Relaxed structures from a DFT study of the aqueous cleavage of the Ge-H bond of Ge(GeH3)3-H (a cluster model of germanium) by HF2⁻; 3 further explicit waters

They can include metastable forms and fragments. Learned potentials proposed many of the starting structures.

The reactants' complex (2 F, 4 Ge, 17 H and 3 O atoms, charge -1, singlet), relaxed in B3LYP-D4 in a continuum of water:
26
pbc="F F F"
Ge 0.663 1.557 -2.581
Ge 1.798 1.559 -0.421
Ge 0.237 1.424 1.447
Ge 3.422 -0.256 -0.317
H 2.564 2.9 -0.297
F -3.604 -0.023 1.437
F -2.758 -1.582 2.876
O -2.363 0.082 -0.893
O -0.905 -3.148 1.616
O -0.411 -1.844 -0.816
H 0.413 0.121 -3.081
H -0.702 2.274 -2.484
H 1.513 2.292 -3.641
H -1.019 2.28 1.182
H -0.204 -0.027 1.704
H 0.91 1.954 2.734
H 4.46 -0.144 -1.455
H 2.706 -1.617 -0.46
H 4.18 -0.256 1.028
H -3.174 -0.816 2.176
H -1.994 0.973 -0.981
H -2.821 0.077 -0.014
H -0.722 -2.685 0.768
H -1.564 -2.581 2.072
H -1.073 -1.109 -0.851
H 0.45 -1.404 -0.752

The products' complex (2 F, 4 Ge, 17 H and 3 O atoms, charge -1, singlet), relaxed in B3LYP-D4 in a continuum of water:
26
pbc="F F F"
Ge -1.203 -0.914 2.679
Ge 0.228 -1.264 0.735
Ge -0.636 -2.587 -1.117
Ge 1.962 0.394 0.296
H 2.605 -2.176 -1.627
F -1.175 0.309 -0.234
F 1.361 -2.589 1.512
O -0.43 1.398 -2.479
O -1.569 2.519 1.077
O -0.349 3.859 -1.081
H -2.693 -0.973 2.285
H -0.929 0.467 3.314
H -0.941 -1.994 3.754
H -2.175 -2.675 -1.038
H -0.261 -1.935 -2.464
H -0.069 -4.025 -1.102
H 3.298 -0.038 0.942
H 2.201 0.56 -1.22
H 1.564 1.767 0.874
H -1.429 1.645 0.618
H -0.709 0.932 -1.644
H 0.481 1.101 -2.627
H -0.32 3.068 -1.663
H -1.078 2.439 1.908
H 3.009 -2.795 -1.446
H -0.742 3.505 -0.253
